Relaxed structures from a DFT study of an adlayer of atomic H on Ni-terminated δ-Ni2Si(100) (axes b < a < c)

They can include metastable forms and reference structures, such as a clean host or a free molecule. Learned potentials proposed many of the starting structures, and made any amorphous part.

A slab (H20Ni48Si24), relaxed in rev-vdW-DF2 with the first 32 atoms held:
92
Lattice="10.2355 0 0 -0.551 10.2207 0 0 0 22.5" pbc="T T F"
Ni 0.311 1.679 6
Ni 7.85 4.234 6
Ni 5.154 6.789 6
Ni 2.457 9.344 6
Ni 4.737 0.949 6.646
Ni 2.041 3.504 6.646
Ni 9.58 6.059 6.646
Ni 6.883 8.614 6.646
Si 9.008 0.055 6.872
Si 6.311 2.61 6.872
Si 3.615 5.165 6.872
Si 0.918 7.72 6.872
Si 2.542 1.332 7.232
Si -0.155 3.887 7.232
Si 7.384 6.443 7.232
Si 4.687 8.998 7.232
Ni 8.507 2.226 7.459
Ni 5.81 4.782 7.459
Ni 3.114 7.337 7.459
Ni 0.417 9.892 7.459
Ni 6.777 0.401 8.104
Ni 4.081 2.956 8.104
Ni 1.384 5.511 8.104
Ni 8.923 8.067 8.104
Ni 0.762 2.154 8.508
Ni 8.3 4.709 8.508
Ni 5.604 7.264 8.508
Ni 2.907 9.819 8.508
Ni 9.268 0.329 9.154
Ni 6.571 2.884 9.154
Ni 3.874 5.439 9.154
Ni 1.178 7.994 9.154
Si 2.269 3.746 9.159
Si 5.004 1.215 9.421
Si 9.834 6.329 9.4
Si 7.152 8.89 9.358
Si 8.752 2.492 9.74
Si 6.059 5.072 9.687
Si 3.376 7.619 9.697
Si 0.68 10.154 9.746
Ni 2.802 1.581 9.976
Ni 0.067 4.149 9.965
Ni 7.642 6.711 9.995
Ni 4.972 9.258 10.006
Ni 7.254 0.888 10.62
Ni 4.593 3.408 10.602
Ni 1.786 6.041 10.586
Ni 9.378 8.568 10.611
Ni 0.29 1.665 11.01
Ni 7.729 4.219 11.008
Ni 2.578 9.358 10.964
Ni 5.116 6.805 11.062
Ni 2.011 3.484 11.344
Si 3.589 5.189 11.746
Ni 6.89 8.596 11.654
Ni 4.646 1.031 11.786
Ni 9.555 5.846 11.774
Si 0.787 7.586 11.935
Si 9.025 0.028 12.037
Si 6.299 2.628 12.019
H 3.534 0.039 12.321
H 8.707 4.511 12.305
Si 7.335 6.397 12.252
Si 4.753 9.001 12.316
Ni 0.507 9.843 12.348
Si 2.425 1.538 12.41
Ni 8.537 2.213 12.5
Si 0.086 3.73 12.471
Ni 5.753 4.784 12.591
H 4.869 6.224 12.6
Ni 2.936 7.475 12.626
H 1.725 8.693 12.944
Ni 6.757 0.467 13.013
Ni 3.759 3.297 13.045
Ni 1.715 5.257 13.031
Ni 8.929 8.015 13.04
H 7.278 7.981 13.182
H 9.064 6.406 13.261
H 5.317 0.893 13.398
H 1.521 0.614 13.518
H 9.52 2.81 13.624
H 6.784 5.594 13.592
H 3.984 8.316 13.603
H 7.741 1.491 13.774
H 5.026 3.955 13.84
H 3.093 2.119 13.915
H 2.81 4.353 13.865
H 0.602 4.552 13.938
H 2.323 6.528 13.851
H 9.498 8.707 14.434
H 6.19 10.119 14.386
H 8.996 8.092 14.696

A slab (H20Ni48Si24), relaxed in rev-vdW-DF2 with the first 32 atoms held:
92
Lattice="10.2355 0 0 -0.551 10.2207 0 0 0 22.5" pbc="T T F"
Ni 0.311 1.679 6
Ni 7.85 4.234 6
Ni 5.154 6.789 6
Ni 2.457 9.344 6
Ni 4.737 0.949 6.646
Ni 2.041 3.504 6.646
Ni 9.58 6.059 6.646
Ni 6.883 8.614 6.646
Si 9.008 0.055 6.872
Si 6.311 2.61 6.872
Si 3.615 5.165 6.872
Si 0.918 7.72 6.872
Si 2.542 1.332 7.232
Si -0.155 3.887 7.232
Si 7.384 6.443 7.232
Si 4.687 8.998 7.232
Ni 8.507 2.226 7.459
Ni 5.81 4.782 7.459
Ni 3.114 7.337 7.459
Ni 0.417 9.892 7.459
Ni 6.777 0.401 8.104
Ni 4.081 2.956 8.104
Ni 1.384 5.511 8.104
Ni 8.923 8.067 8.104
Ni 0.762 2.154 8.508
Ni 8.3 4.709 8.508
Ni 5.604 7.264 8.508
Ni 2.907 9.819 8.508
Ni 9.268 0.329 9.154
Ni 6.571 2.884 9.154
Ni 3.874 5.439 9.154
Ni 1.178 7.994 9.154
Si 2.266 3.744 9.161
Si 5.011 1.22 9.426
Si 9.833 6.326 9.402
Si 7.152 8.897 9.367
Si 6.048 5.08 9.68
Si 3.377 7.613 9.688
Si 0.693 10.152 9.736
Si 8.742 2.485 9.769
Ni 2.817 1.591 9.973
Ni 0.065 4.141 9.979
Ni 7.641 6.72 9.986
Ni 4.97 9.257 9.995
Ni 7.227 0.889 10.638
Ni 4.646 3.394 10.639
Ni 1.789 6.036 10.594
Ni 9.366 8.597 10.617
Ni 0.365 1.658 10.978
Ni 7.697 4.271 10.995
Ni 2.575 9.335 10.956
Ni 5.105 6.809 11.063
Ni 2.032 3.493 11.351
Ni 6.877 8.597 11.668
Ni 4.665 1.015 11.789
Si 3.598 5.187 11.75
Ni 9.558 5.865 11.771
Si 0.79 7.613 11.902
Si 9.027 0.06 12.047
Si 6.304 2.642 12.152
Si 7.335 6.41 12.248
H 3.466 0.074 12.278
Ni 8.569 2.269 12.284
H 8.695 4.526 12.274
Si 4.731 8.985 12.29
Si 2.436 1.556 12.426
Ni 0.517 9.851 12.37
Si 0.101 3.751 12.472
Ni 5.752 4.818 12.626
H 4.85 6.245 12.61
Ni 2.912 7.489 12.659
Ni 6.793 0.486 13.04
Ni 8.916 8.04 13.042
H 1.698 8.666 13.017
Ni 3.784 3.297 13.064
Ni 1.734 5.247 13.052
H 7.266 8.069 13.204
H 5.221 0.499 13.307
H 9.047 6.427 13.254
H 1.517 0.642 13.533
H 9.458 2.78 13.539
H 6.787 5.629 13.61
H 3.986 8.323 13.61
H 3.134 2.116 13.935
H 5.028 3.986 13.873
H 2.826 4.348 13.885
H 0.596 4.534 13.944
H 2.318 6.523 13.878
H 9.557 8.687 14.422
H 7.561 0.588 14.494
H 6.836 0.213 14.671
H 9.025 8.096 14.691

A slab (H20Ni48Si24), relaxed in rev-vdW-DF2 with the first 32 atoms held:
92
Lattice="10.2355 0 0 -0.551 10.2207 0 0 0 22.5" pbc="T T F"
Ni 0.311 1.679 6
Ni 7.85 4.234 6
Ni 5.154 6.789 6
Ni 2.457 9.344 6
Ni 4.737 0.949 6.646
Ni 2.041 3.504 6.646
Ni 9.58 6.059 6.646
Ni 6.883 8.614 6.646
Si 9.008 0.055 6.872
Si 6.311 2.61 6.872
Si 3.615 5.165 6.872
Si 0.918 7.72 6.872
Si 2.542 1.332 7.232
Si -0.155 3.887 7.232
Si 7.384 6.443 7.232
Si 4.687 8.998 7.232
Ni 8.507 2.226 7.459
Ni 5.81 4.782 7.459
Ni 3.114 7.337 7.459
Ni 0.417 9.892 7.459
Ni 6.777 0.401 8.104
Ni 4.081 2.956 8.104
Ni 1.384 5.511 8.104
Ni 8.923 8.067 8.104
Ni 0.762 2.154 8.508
Ni 8.3 4.709 8.508
Ni 5.604 7.264 8.508
Ni 2.907 9.819 8.508
Ni 9.268 0.329 9.154
Ni 6.571 2.884 9.154
Ni 3.874 5.439 9.154
Ni 1.178 7.994 9.154
Si 2.267 3.751 9.175
Si 7.139 8.885 9.323
Si 5.002 1.217 9.368
Si 9.832 6.319 9.387
Si 6.067 5.071 9.705
Si 3.371 7.624 9.699
Si 0.691 10.164 9.704
Si 8.75 2.492 9.753
Ni 2.808 1.585 9.949
Ni 0.065 4.148 9.995
Ni 7.64 6.713 9.989
Ni 4.957 9.259 9.977
Ni 7.191 0.922 10.647
Ni 4.621 3.4 10.598
Ni 1.814 5.999 10.578
Ni 9.373 8.564 10.595
Ni 0.344 1.651 11.001
Ni 7.753 4.228 11.047
Ni 2.509 9.367 10.99
Ni 5.11 6.823 11.071
Ni 2.04 3.454 11.363
Ni 6.866 8.636 11.626
Ni 4.695 1.005 11.686
Si 3.612 5.163 11.757
Ni 9.584 5.948 11.785
Si 0.854 7.661 11.789
Si 9.057 0.077 11.86
Si 6.263 2.614 12.153
H 8.687 4.71 12.344
Si 7.333 6.458 12.258
Si 4.71 9.014 12.279
H 3.691 0.008 12.381
Si 2.479 1.474 12.376
Ni 8.542 2.209 12.434
Si 0.062 3.78 12.428
Ni 0.473 9.812 12.523
Ni 5.772 4.812 12.602
H 4.863 6.227 12.61
Ni 2.924 7.451 12.643
Ni 3.864 3.205 13.018
Ni 1.748 5.208 13.035
Ni 8.829 8.089 13.04
Ni 6.828 0.426 13.097
H 1.699 8.582 13.061
H 7.391 8.892 13.231
H 9.502 6.69 13.319
H 1.641 0.63 13.575
H 9.454 2.894 13.564
H 6.785 5.649 13.6
H 3.999 8.302 13.588
H 8.05 1.345 13.688
H 5.051 3.978 13.847
H 2.839 4.252 13.811
H -0.447 9.176 13.755
H 3.245 2.062 13.906
H 0.604 4.54 13.924
H 2.343 6.475 13.862
H 6.01 0.047 14.475
H 8.699 7.863 14.494
H 6.659 0.505 14.737

A slab (H20Ni48Si24), relaxed in rev-vdW-DF2 with the first 32 atoms held:
92
Lattice="10.2355 0 0 -0.551 10.2207 0 0 0 22.5" pbc="T T F"
Ni 0.311 1.679 6
Ni 7.85 4.234 6
Ni 5.154 6.789 6
Ni 2.457 9.344 6
Ni 4.737 0.949 6.646
Ni 2.041 3.504 6.646
Ni 9.58 6.059 6.646
Ni 6.883 8.614 6.646
Si 9.008 0.055 6.872
Si 6.311 2.61 6.872
Si 3.615 5.165 6.872
Si 0.918 7.72 6.872
Si 2.542 1.332 7.232
Si -0.155 3.887 7.232
Si 7.384 6.443 7.232
Si 4.687 8.998 7.232
Ni 8.507 2.226 7.459
Ni 5.81 4.782 7.459
Ni 3.114 7.337 7.459
Ni 0.417 9.892 7.459
Ni 6.777 0.401 8.104
Ni 4.081 2.956 8.104
Ni 1.384 5.511 8.104
Ni 8.923 8.067 8.104
Ni 0.762 2.154 8.508
Ni 8.3 4.709 8.508
Ni 5.604 7.264 8.508
Ni 2.907 9.819 8.508
Ni 9.268 0.329 9.154
Ni 6.571 2.884 9.154
Ni 3.874 5.439 9.154
Ni 1.178 7.994 9.154
Si 2.272 3.747 9.208
Si 5.009 1.222 9.373
Si 9.825 6.315 9.392
Si 7.137 8.889 9.352
Si 6.064 5.073 9.702
Si 3.361 7.624 9.698
Si 0.693 10.156 9.7
Si 8.754 2.486 9.761
Ni 2.825 1.571 9.979
Ni 0.07 4.135 10.014
Ni 7.633 6.721 10.017
Ni 4.944 9.265 9.985
Ni 7.231 0.893 10.625
Ni 4.638 3.394 10.61
Ni 1.808 6.005 10.579
Ni 9.345 8.617 10.583
Ni 0.388 1.641 10.968
Ni 7.766 4.269 11.008
Ni 5.099 6.807 11.037
Ni 2.489 9.375 11.031
Ni 2.039 3.433 11.404
Ni 4.744 0.998 11.689
Si 3.622 5.161 11.748
Ni 6.796 8.585 11.662
Ni 9.608 5.919 11.766
Si 0.833 7.682 11.788
Si 8.363 10.175 12.025
Si 6.337 2.64 12.107
Ni 8.609 2.22 12.296
H 8.653 4.751 12.318
Si 7.386 6.496 12.328
Si 4.604 9.001 12.263
Si 2.605 1.435 12.392
H 10.115 1.173 12.498
Si 0.082 3.825 12.469
Ni 0.445 9.929 12.541
Ni 5.811 4.821 12.583
H 4.881 6.229 12.585
Ni 2.945 7.428 12.603
H 1.986 8.861 12.605
Ni 3.869 3.25 13.024
Ni 8.987 8.048 12.971
Ni 6.795 0.463 13.076
Ni 1.778 5.22 13.053
H 5.137 0.395 13.201
H 6.199 8.997 13.156
H 9.521 6.616 13.332
H 9.364 2.972 13.543
H 1.775 0.607 13.622
H 6.816 5.637 13.615
H 3.993 8.26 13.603
H 5.106 3.961 13.824
H 2.875 4.28 13.846
H 2.285 6.549 13.845
H -0.297 9.073 13.773
H 3.32 2.088 13.929
H 0.635 4.564 13.96
H 8.379 7.984 14.325
H 7.522 0.789 14.517
H 6.753 0.54 14.728

A slab (H20Ni48Si24), relaxed in rev-vdW-DF2 with the first 32 atoms held:
92
Lattice="10.2355 0 0 -0.551 10.2207 0 0 0 22.5" pbc="T T F"
Ni 0.311 1.679 6
Ni 7.85 4.234 6
Ni 5.154 6.789 6
Ni 2.457 9.344 6
Ni 4.737 0.949 6.646
Ni 2.041 3.504 6.646
Ni 9.58 6.059 6.646
Ni 6.883 8.614 6.646
Si 9.008 0.055 6.872
Si 6.311 2.61 6.872
Si 3.615 5.165 6.872
Si 0.918 7.72 6.872
Si 2.542 1.332 7.232
Si -0.155 3.887 7.232
Si 7.384 6.443 7.232
Si 4.687 8.998 7.232
Ni 8.507 2.226 7.459
Ni 5.81 4.782 7.459
Ni 3.114 7.337 7.459
Ni 0.417 9.892 7.459
Ni 6.777 0.401 8.104
Ni 4.081 2.956 8.104
Ni 1.384 5.511 8.104
Ni 8.923 8.067 8.104
Ni 0.762 2.154 8.508
Ni 8.3 4.709 8.508
Ni 5.604 7.264 8.508
Ni 2.907 9.819 8.508
Ni 9.268 0.329 9.154
Ni 6.571 2.884 9.154
Ni 3.874 5.439 9.154
Ni 1.178 7.994 9.154
Si 2.27 3.751 9.206
Si 4.992 1.204 9.344
Si 9.839 6.336 9.382
Si 7.144 8.896 9.354
Si 8.727 2.515 9.745
Si 6.075 5.05 9.698
Si 3.392 7.602 9.697
Si 0.678 10.148 9.754
Ni 2.785 1.575 9.963
Ni 0.077 4.168 9.994
Ni 7.639 6.733 9.963
Ni 4.964 9.245 10.004
Ni 7.191 0.915 10.645
Ni 4.629 3.368 10.597
Ni 1.801 6.083 10.616
Ni 9.4 8.548 10.623
Ni 0.294 1.739 10.955
Ni 7.868 4.378 10.986
Ni 5.186 6.756 11.037
Ni 2.502 9.25 11.017
Ni 2.01 3.45 11.408
Ni 4.656 0.925 11.632
Si 3.622 5.123 11.697
Ni 9.658 6.079 11.704
Ni 6.87 8.555 11.666
Si 8.941 0.029 11.911
Si 0.963 7.752 12.093
Si 6.14 2.499 12.177
Ni 8.466 2.34 12.303
Si 7.431 6.406 12.254
Si 4.727 8.974 12.33
Ni 0.435 9.995 12.302
H 3.121 10.122 12.345
Si 2.555 1.495 12.411
Si -0.033 3.945 12.382
H 0.024 1.114 12.481
H 7.435 3.787 12.496
Ni 5.896 4.724 12.614
H 4.659 6.354 12.574
Ni 3.161 7.281 12.564
Ni 3.876 3.252 13.033
Ni 1.74 5.242 13.031
Ni 6.81 0.437 13.096
Ni 8.969 8.137 13.071
H 9.02 6.479 13.21
H 7.298 8.091 13.191
H 1.801 0.473 13.522
H 9.364 2.999 13.5
H 6.736 5.753 13.612
H 3.878 8.246 13.611
H 5.055 9.909 13.743
H 2.823 4.298 13.818
H 2.371 6.522 13.819
H 3.293 2.071 13.926
H 5.079 3.999 13.863
H 0.574 4.639 13.919
H 7.712 1.01 14.345
H 9.496 8.814 14.475
H 7.158 0.481 14.702
H 9.026 8.163 14.719

A slab (H24Ni48Si24), relaxed in rev-vdW-DF2 with the first 32 atoms held:
96
Lattice="10.2355 0 0 -0.551 10.2207 0 0 0 22.5" pbc="T T F"
Ni 0.311 1.679 6
Ni 7.85 4.234 6
Ni 5.154 6.789 6
Ni 2.457 9.344 6
Ni 4.737 0.949 6.646
Ni 2.041 3.504 6.646
Ni 9.58 6.059 6.646
Ni 6.883 8.614 6.646
Si 9.008 0.055 6.872
Si 6.311 2.61 6.872
Si 3.615 5.165 6.872
Si 0.918 7.72 6.872
Si 2.542 1.332 7.232
Si -0.155 3.887 7.232
Si 7.384 6.443 7.232
Si 4.687 8.998 7.232
Ni 8.507 2.226 7.459
Ni 5.81 4.782 7.459
Ni 3.114 7.337 7.459
Ni 0.417 9.892 7.459
Ni 6.777 0.401 8.104
Ni 4.081 2.956 8.104
Ni 1.384 5.511 8.104
Ni 8.923 8.067 8.104
Ni 0.762 2.154 8.508
Ni 8.3 4.709 8.508
Ni 5.604 7.264 8.508
Ni 2.907 9.819 8.508
Ni 9.268 0.329 9.154
Ni 6.571 2.884 9.154
Ni 3.874 5.439 9.154
Ni 1.178 7.994 9.154
Si 2.264 3.767 9.196
Si 7.145 8.886 9.346
Si 5.02 1.206 9.361
Si 9.836 6.335 9.406
Si 6.079 5.085 9.643
Si 8.751 2.518 9.73
Si 3.378 7.613 9.695
Si 0.683 10.149 9.763
Ni 2.829 1.584 9.88
Ni 0.095 4.176 9.998
Ni 7.629 6.711 10.004
Ni 4.956 9.263 9.97
Ni 7.216 0.921 10.619
Ni 9.39 8.525 10.603
Ni 4.701 3.437 10.713
Ni 1.776 6.097 10.66
Ni 0.33 1.748 10.913
Ni 7.716 4.237 11.033
Ni 2.525 9.29 11.014
Ni 5.083 6.709 11.096
H 3.557 2.342 11.207
Ni 2.048 3.372 11.422
Ni 6.791 8.513 11.651
Ni 4.662 1.022 11.811
Si 3.574 5.164 11.803
Ni 9.58 5.986 11.78
Si 8.332 10.14 11.884
Si 0.871 7.762 12.041
Si 6.38 2.61 12.11
Si 4.659 8.946 12.24
H 8.701 4.702 12.289
Si 7.323 6.368 12.282
Ni 0.354 10.012 12.311
H 3.407 0.139 12.355
Ni 8.631 2.149 12.429
Si 0.046 3.835 12.408
H 10.072 1.154 12.468
H 4.966 6.135 12.641
Si 2.409 1.508 12.744
Ni 2.985 7.401 12.727
Ni 5.794 4.715 12.89
Ni 8.913 8.081 13.041
Ni 6.776 0.416 13.075
Ni 1.705 5.206 13.076
H 7.235 7.962 13.16
H 5.387 1.209 13.296
Ni 3.632 3.383 13.252
H 9.138 6.511 13.3
H 1.828 8.145 13.439
H 9.415 2.988 13.563
H 6.448 3.462 13.567
H 4.06 8.255 13.631
H 1.558 0.457 13.698
H 7.829 1.557 13.669
H 6.81 5.712 13.718
H 0.513 4.655 13.944
H 2.509 6.348 13.907
H 3.179 2.082 14.148
H 4.725 4.245 14.079
H 2.613 4.33 14.063
H 9.291 8.899 14.419
H 6.684 9.896 14.501
H 5.905 10.138 14.633
H 9.036 8.144 14.686

A slab (H24Ni48Si24), relaxed in rev-vdW-DF2 with the first 32 atoms held:
96
Lattice="10.2355 0 0 -0.551 10.2207 0 0 0 22.5" pbc="T T F"
Ni 0.311 1.679 6
Ni 7.85 4.234 6
Ni 5.154 6.789 6
Ni 2.457 9.344 6
Ni 4.737 0.949 6.646
Ni 2.041 3.504 6.646
Ni 9.58 6.059 6.646
Ni 6.883 8.614 6.646
Si 9.008 0.055 6.872
Si 6.311 2.61 6.872
Si 3.615 5.165 6.872
Si 0.918 7.72 6.872
Si 2.542 1.332 7.232
Si -0.155 3.887 7.232
Si 7.384 6.443 7.232
Si 4.687 8.998 7.232
Ni 8.507 2.226 7.459
Ni 5.81 4.782 7.459
Ni 3.114 7.337 7.459
Ni 0.417 9.892 7.459
Ni 6.777 0.401 8.104
Ni 4.081 2.956 8.104
Ni 1.384 5.511 8.104
Ni 8.923 8.067 8.104
Ni 0.762 2.154 8.508
Ni 8.3 4.709 8.508
Ni 5.604 7.264 8.508
Ni 2.907 9.819 8.508
Ni 9.268 0.329 9.154
Ni 6.571 2.884 9.154
Ni 3.874 5.439 9.154
Ni 1.178 7.994 9.154
Si 7.137 8.872 9.247
Si 4.963 1.204 9.275
Si 2.279 3.75 9.329
Si 9.821 6.345 9.344
Si 8.78 2.517 9.702
Si 3.405 7.586 9.726
Si 0.679 10.181 9.729
Si 6.062 5.041 9.769
Ni 0.078 4.2 9.957
Ni 7.636 6.716 9.972
Ni 4.952 9.245 9.951
Ni 2.757 1.584 10.091
Ni 7.304 0.867 10.551
Ni 4.447 3.366 10.604
Ni 1.825 6.064 10.59
Ni 9.422 8.586 10.578
Ni 2.49 9.307 10.932
Ni 0.333 1.766 10.975
Ni 7.909 4.264 11.042
Ni 5.269 6.853 11.13
H 6.965 7.124 11.448
Ni 4.726 0.819 11.499
Ni 6.972 8.734 11.494
Ni 1.973 3.623 11.623
Ni 9.546 6.169 11.638
Si 6.456 2.604 11.705
Si 3.614 5.227 11.797
Si 9.069 0.051 11.931
Si 0.903 7.737 11.972
Si -0.213 4.038 12.255
Ni 5.724 4.689 12.296
Si 4.857 8.985 12.329
H 7.353 4.905 12.42
Ni 3.145 7.398 12.429
Si 2.793 1.71 12.486
Ni 8.664 2.188 12.546
H 2.059 9.132 12.499
Ni 0.638 10.086 12.464
H -0.055 1.421 12.558
H 5.676 6.255 12.598
H 8.695 6.752 12.892
Ni 6.715 0.638 13.043
H 4.85 0.858 13.124
Ni 1.429 5.601 13.079
Ni 9.148 8.284 13.08
H 1.781 3.964 13.189
Ni 4.841 2.496 13.253
H 3.952 8.248 13.539
H 1.923 0.789 13.566
H 9.325 3.313 13.574
H 2.756 6.424 13.635
H 5.223 3.976 13.743
H -0.001 9.32 13.722
H 5.775 9.447 13.746
H 8.008 1.306 13.774
H 3.399 2.355 13.969
H 6.033 1.709 14.113
H 8.394 8.83 14.335
H 0.493 5.67 14.463
H 6.701 6.795 14.471
H 1.272 5.717 14.733
Si 7.89 7.471 15.054
H 8.913 6.503 15.543
H 7.439 8.264 16.241

A slab (H24Ni48Si24), relaxed in rev-vdW-DF2 with the first 32 atoms held:
96
Lattice="10.2355 0 0 -0.551 10.2207 0 0 0 22.5" pbc="T T F"
Ni 0.311 1.679 6
Ni 7.85 4.234 6
Ni 5.154 6.789 6
Ni 2.457 9.344 6
Ni 4.737 0.949 6.646
Ni 2.041 3.504 6.646
Ni 9.58 6.059 6.646
Ni 6.883 8.614 6.646
Si 9.008 0.055 6.872
Si 6.311 2.61 6.872
Si 3.615 5.165 6.872
Si 0.918 7.72 6.872
Si 2.542 1.332 7.232
Si -0.155 3.887 7.232
Si 7.384 6.443 7.232
Si 4.687 8.998 7.232
Ni 8.507 2.226 7.459
Ni 5.81 4.782 7.459
Ni 3.114 7.337 7.459
Ni 0.417 9.892 7.459
Ni 6.777 0.401 8.104
Ni 4.081 2.956 8.104
Ni 1.384 5.511 8.104
Ni 8.923 8.067 8.104
Ni 0.762 2.154 8.508
Ni 8.3 4.709 8.508
Ni 5.604 7.264 8.508
Ni 2.907 9.819 8.508
Ni 9.268 0.329 9.154
Ni 6.571 2.884 9.154
Ni 3.874 5.439 9.154
Ni 1.178 7.994 9.154
Si 4.977 1.184 9.273
Si 2.297 3.787 9.348
Si 7.14 8.862 9.319
Si 9.853 6.344 9.381
Si 8.772 2.467 9.731
Si 6.089 5.054 9.701
Si 3.378 7.625 9.727
Si 0.649 10.196 9.718
Ni 0.106 4.179 9.944
Ni 2.793 1.631 10.002
Ni 7.671 6.663 10.024
Ni 4.942 9.231 10.069
Ni 4.462 3.566 10.65
Ni 9.394 8.62 10.62
Ni 7.319 0.748 10.697
Ni 1.949 6.033 10.671
Ni 2.428 9.426 10.885
Ni 0.383 1.764 11
Ni 7.932 4.239 10.994
Ni 5.105 6.705 10.963
Ni 4.662 0.884 11.511
Ni 6.888 8.433 11.548
Si 6.367 2.663 11.598
Ni 2.01 3.631 11.652
Ni 9.698 6.022 11.692
Si 0.95 7.746 11.891
Si -0.168 3.836 12.246
Si 3.693 5.155 12.172
Si 8.291 10.107 12.233
Si 2.645 1.597 12.403
Ni 3.232 7.698 12.418
H 10.118 1.16 12.523
Ni 8.612 2.111 12.535
H 7.391 3.966 12.5
Si 7.657 6.543 12.497
H 2.29 9.079 12.472
Si 5.039 9.219 12.54
Ni 0.558 10.026 12.477
Ni 6.001 4.924 12.583
H 5.027 6.283 12.559
H 6.34 8.139 12.969
H 4.755 1.099 13.126
Ni 4.589 2.821 13.087
H 1.403 4.054 13.128
H 9.63 5.211 13.069
Ni 9.14 8.211 13.066
Ni 6.444 1.038 13.198
Ni 1.833 5.756 13.302
H 1.908 0.648 13.585
H 9.414 3.093 13.581
H 4.142 8.308 13.591
H 6.823 5.757 13.71
H 2.426 7.209 13.683
H 0.262 8.898 13.67
H 3.185 2.41 13.839
H 5.224 4.107 13.809
H 3.219 5.22 13.828
H 8.36 9.374 13.807
H 7.779 1.599 13.868
H 8.489 7.179 14.034
H 5.645 9.902 14.022
H 5.692 2.19 14.13
H 0.758 6.159 14.556
H 1.24 5.563 14.855

A slab (H24Ni48Si24), relaxed in rev-vdW-DF2 with the first 32 atoms held:
96
Lattice="10.2355 0 0 -0.551 10.2207 0 0 0 22.5" pbc="T T F"
Ni 0.311 1.679 6
Ni 7.85 4.234 6
Ni 5.154 6.789 6
Ni 2.457 9.344 6
Ni 4.737 0.949 6.646
Ni 2.041 3.504 6.646
Ni 9.58 6.059 6.646
Ni 6.883 8.614 6.646
Si 9.008 0.055 6.872
Si 6.311 2.61 6.872
Si 3.615 5.165 6.872
Si 0.918 7.72 6.872
Si 2.542 1.332 7.232
Si -0.155 3.887 7.232
Si 7.384 6.443 7.232
Si 4.687 8.998 7.232
Ni 8.507 2.226 7.459
Ni 5.81 4.782 7.459
Ni 3.114 7.337 7.459
Ni 0.417 9.892 7.459
Ni 6.777 0.401 8.104
Ni 4.081 2.956 8.104
Ni 1.384 5.511 8.104
Ni 8.923 8.067 8.104
Ni 0.762 2.154 8.508
Ni 8.3 4.709 8.508
Ni 5.604 7.264 8.508
Ni 2.907 9.819 8.508
Ni 9.268 0.329 9.154
Ni 6.571 2.884 9.154
Ni 3.874 5.439 9.154
Ni 1.178 7.994 9.154
Si 2.25 3.78 9.218
Si 5.014 1.194 9.314
Si 7.127 8.889 9.344
Si 9.853 6.309 9.443
Si 8.752 2.519 9.748
Si 6.082 5.074 9.692
Si 3.371 7.61 9.691
Si 0.68 10.143 9.736
Ni 2.795 1.584 9.798
Ni 7.646 6.735 9.976
Ni 4.937 9.251 10.026
Ni 0.104 4.156 10.105
Ni 7.137 0.941 10.637
Ni 4.675 3.376 10.619
Ni 9.439 8.501 10.631
Ni 1.797 6.11 10.725
Ni 0.362 1.688 10.933
Ni 7.858 4.372 10.945
Ni 2.444 9.257 11.027
H 3.461 2.323 11.119
Ni 5.112 6.761 11.089
Ni 2.081 3.314 11.467
Ni 4.57 0.944 11.644
Si 8.951 0.04 11.671
Si 3.644 5.117 11.711
Ni 6.832 8.562 11.696
Ni 9.702 6.042 11.867
Si 0.904 7.848 12.107
Si 6.18 2.462 12.195
Ni 8.546 2.296 12.272
Si 7.521 6.422 12.277
Si 4.603 9.027 12.347
H 3.358 0.123 12.356
H 5.795 7.634 12.409
H 10.053 1.222 12.506
H 7.436 3.753 12.464
Si 0.092 3.913 12.534
Ni 5.975 4.726 12.606
H 4.941 6.015 12.578
Ni 0.305 10.098 12.583
Ni 3 7.343 12.738
Si 2.471 1.526 12.805
H 9.194 5.127 12.995
Ni 6.804 0.411 13.088
Ni 4.006 3.213 13.125
Ni 8.887 8.198 13.078
Ni 1.992 5.031 13.176
H -0.36 6.993 13.328
H 7.437 8.9 13.267
H 9.374 2.986 13.525
H 1.798 7.983 13.531
H 6.828 5.727 13.612
H 3.986 8.174 13.666
H -0.489 9.338 13.813
H 5.044 9.915 13.758
H 1.629 0.604 13.865
H 5.229 3.965 13.884
H 3.082 4.237 14.03
H 0.816 4.37 14.048
H 2.668 6.249 13.954
H 3.463 2.05 14.108
H 7.729 1.045 14.295
H 8.62 7.905 14.51
H 7.168 0.544 14.685
